Relaxed surfaces of Ir4BaSb12 (Im-3)

Miller indices refer to the conventional cell with roughly a = 9.4 Å. A slab's termination, or an adsorbate's site, needn't be the most stable one. Unless it was free, the lattice is the bulk crystal's, which may come from another functional.

A (100) slab (3 Ba, 12 Ir and 36 Sb atoms), relaxed in r2SCAN with the first 17 atoms held:
51
Lattice="9.4394 0 0 0 9.4394 0 0 0 28.4822" pbc="T T F"
Sb 0 1.477 12.626
Sb 1.483 4.72 12.62
Sb 7.956 4.72 12.62
Sb 0 7.963 12.626
Ir 2.36 2.36 13.503
Ir 7.08 2.36 13.503
Ir 2.36 7.08 13.503
Ir 7.08 7.08 13.503
Sb 3.237 0 14.386
Sb 6.203 0 14.386
Sb 4.72 3.243 14.38
Sb 4.72 6.197 14.38
Ba 0 0 15.863
Sb 1.477 3.237 15.863
Sb 7.963 3.237 15.863
Sb 1.477 6.203 15.863
Sb 7.963 6.203 15.863
Sb 3.216 0 8.009
Sb 6.224 0 8.009
Sb 4.72 3.282 8.049
Sb 4.72 6.158 8.049
Ir 2.452 2.317 8.979
Ir 6.987 2.317 8.979
Ir 2.452 7.122 8.979
Ir 6.987 7.122 8.979
Sb 1.48 4.72 9.515
Sb 7.959 4.72 9.515
Sb 0 1.461 9.574
Sb 0 7.979 9.574
Sb 3.251 1.452 11.203
Sb 6.188 1.452 11.203
Ba 4.72 4.72 11.204
Sb 3.251 7.988 11.203
Sb 6.188 7.988 11.203
Sb 3.251 0 17.369
Sb 6.188 0 17.369
Sb 4.72 3.24 17.352
Sb 4.72 6.199 17.352
Ir 2.368 2.347 18.151
Ir 7.072 2.347 18.151
Ir 2.368 7.092 18.151
Ir 7.072 7.092 18.151
Sb 0 1.417 19.061
Sb 0 8.022 19.061
Sb 1.464 4.72 19.226
Sb 7.976 4.72 19.226
Sb 3.221 1.467 20.565
Sb 6.218 1.467 20.565
Ba 4.72 4.72 20.623
Sb 3.221 7.973 20.565
Sb 6.218 7.973 20.565

A (110) slab (2 Ba, 8 Ir and 24 Sb atoms), relaxed in r2SCAN with the first 12 atoms held:
34
Lattice="8.1748 0 0 -2.7249 7.7073 0 0 0 28.105" pbc="T T F"
Ir 1.362 1.927 12.482
Sb 1.709 4.572 12.477
Ir 4.087 5.78 12.482
Sb -1.709 6.989 12.486
Sb 5.453 0.115 13.53
Sb 7.159 2.527 13.53
Sb -0.004 5.783 14.575
Sb 2.721 2.04 14.775
Sb 4.434 4.462 14.775
Ba 0 0 15.819
Ir 4.087 0 15.819
Ir -1.362 3.854 15.819
Sb 1.855 0.492 8.037
Sb 5.439 1.935 8.046
Sb 5.604 5.794 8.037
Ba 2.617 3.93 8.902
Ir 4.126 0.083 9.317
Ir 6.747 3.789 9.317
Sb 0.072 1.75 10.127
Sb 3.823 7.056 10.127
Sb 0.01 5.774 10.311
Sb 3.734 1.358 11.468
Sb 5.414 3.734 11.468
Sb 0.998 3.299 16.81
Sb 2.672 5.666 16.81
Sb 5.487 1.901 17.218
Sb -1.647 5.153 18.152
Sb 0.042 7.543 18.152
Ir 1.394 1.953 18.871
Ir 4.073 5.742 18.871
Sb 7.341 0.59 19.115
Sb 3.665 3.189 19.199
Sb 0.126 3.909 20.136
Sb 1.807 6.286 20.136

A (310) slab (4 Ba, 16 Ir and 48 Sb atoms), relaxed in r2SCAN with the first 19 atoms held:
68
Lattice="9.4394 0 0 -4.7197 14.9251 0 0 0 28.7674" pbc="T T F"
Ir 2.36 0 12.938
Ir 7.08 0 12.938
Sb 4.72 5.589 13.87
Sb -1.483 10.539 13.963
Sb 1.483 10.539 13.963
Sb 0 0.553 14.053
Sb -1.477 6.994 14.345
Sb 1.477 6.994 14.345
Ir 2.36 4.478 14.43
Ir 7.08 4.478 14.43
Ba 4.72 11.94 14.43
Sb 3.243 1.961 14.516
Sb 6.197 1.961 14.516
Sb 4.72 8.402 14.808
Sb -1.483 13.341 14.897
Sb 1.483 13.341 14.897
Sb 0 3.366 14.991
Ir -2.36 8.955 15.923
Ir 2.36 8.955 15.923
Sb 0 2.665 8.011
Sb 3.298 4.123 8.485
Sb 6.141 4.123 8.485
Sb -3.274 14.094 8.566
Sb 3.274 14.094 8.566
Ir 2.321 1.677 8.713
Ir 7.118 1.677 8.713
Sb 4.72 0.733 8.989
Sb 0 5.48 8.975
Ir 2.312 5.892 10.124
Ir 7.128 5.892 10.124
Sb 0 11.44 10.85
Sb 4.72 6.626 10.935
Sb 1.449 1.574 11.061
Sb 7.99 1.574 11.061
Sb -3.246 12.964 11.298
Sb 3.246 12.964 11.298
Sb -1.46 7.988 11.484
Sb 1.46 7.988 11.484
Ba 4.72 3.064 11.553
Ir -2.319 10.495 11.585
Ir 2.319 10.495 11.585
Sb 0 14.347 11.683
Sb 4.72 9.401 11.858
Sb 1.453 4.384 11.969
Sb 7.987 4.384 11.969
Sb 3.251 4.659 16.946
Sb 6.188 4.659 16.946
Sb 4.72 14.575 16.883
Sb 0 9.5 17.192
Sb 3.251 0.957 17.274
Sb 6.189 0.957 17.274
Ir -2.384 13.429 17.34
Ir 2.384 13.429 17.34
Sb -3.313 10.925 17.481
Sb 3.313 10.925 17.481
Ba 0 6.078 17.612
Sb 0 2.51 17.856
Sb 3.247 7.467 17.961
Sb 6.193 7.467 17.961
Sb 0 12.248 18.046
Ir 2.472 2.858 18.757
Ir 6.968 2.858 18.757
Sb 4.72 3.464 19.805
Sb -3.265 13.496 19.911
Sb 3.265 13.496 19.911
Ba 0 14.752 20.335
Sb 1.46 1.458 20.763
Sb 7.979 1.458 20.763

A (301) slab (4 Ba, 16 Ir and 48 Sb atoms), relaxed in r2SCAN with the first 29 atoms held:
68
Lattice="9.4394 0 0 4.7197 14.9251 0 0 0 28.2927" pbc="T T F"
Sb 4.72 2.425 11.819
Sb 4.72 12.318 11.99
Sb 7.963 9.041 12.461
Sb 10.916 9.041 12.461
Sb 3.237 5.503 12.839
Sb 6.203 5.503 12.839
Ir 2.36 2.985 12.93
Ir 7.08 2.985 12.93
Sb 1.483 0.467 13.022
Sb 7.956 0.467 13.022
Sb 7.963 11.854 13.399
Sb 10.916 11.854 13.399
Sb 4.72 8.577 13.87
Sb 9.439 3.545 14.041
Ba 4.72 0 14.423
Ir 2.36 7.463 14.423
Ir 7.08 7.463 14.423
Sb 4.72 11.38 14.804
Sb 9.439 6.348 14.975
Sb 3.243 3.071 15.446
Sb 6.197 3.071 15.446
Sb 6.203 14.458 15.824
Sb 12.676 14.458 15.824
Ir 7.08 11.94 15.915
Ir 11.799 11.94 15.915
Sb 7.956 9.422 16.007
Sb 10.922 9.422 16.007
Sb 3.243 5.884 16.384
Sb 6.197 5.884 16.384
Sb 9.439 5.418 8.063
Ir 2.322 4.513 8.829
Ir 7.118 4.513 8.829
Sb 9.439 8.254 8.91
Sb 4.72 3.552 9.057
Sb 6.181 14.892 9.458
Sb 12.698 14.892 9.458
Sb 7.992 11.462 9.922
Sb 10.887 11.462 9.922
Sb 3.262 6.563 9.982
Sb 6.178 6.563 9.982
Ir 7.18 8.979 10.089
Ir 11.698 8.979 10.089
Sb 1.457 2.762 10.439
Sb 7.983 2.762 10.439
Sb 9.439 14.628 10.745
Sb 4.72 9.604 10.947
Ba 9.439 5.886 11.48
Ir 7.084 13.448 11.508
Ir 11.795 13.448 11.508
Sb 9.439 2.637 16.839
Sb 9.439 12.582 17.026
Ir 2.346 1.491 17.342
Ir 7.093 1.491 17.342
Ba 4.72 9.034 17.496
Sb 4.72 0.331 17.915
Sb 9.439 5.465 17.889
Sb 6.208 12.071 18.457
Sb 12.671 12.071 18.457
Ir 2.46 5.972 18.758
Ir 6.979 5.972 18.758
Sb 7.993 8.415 18.865
Sb 10.886 8.415 18.865
Sb 3.253 3.386 19.115
Sb 6.186 3.386 19.115
Sb 6.221 14.838 19.36
Sb 12.657 14.838 19.36
Sb 4.72 6.255 19.922
Ba 9.439 2.873 20.268
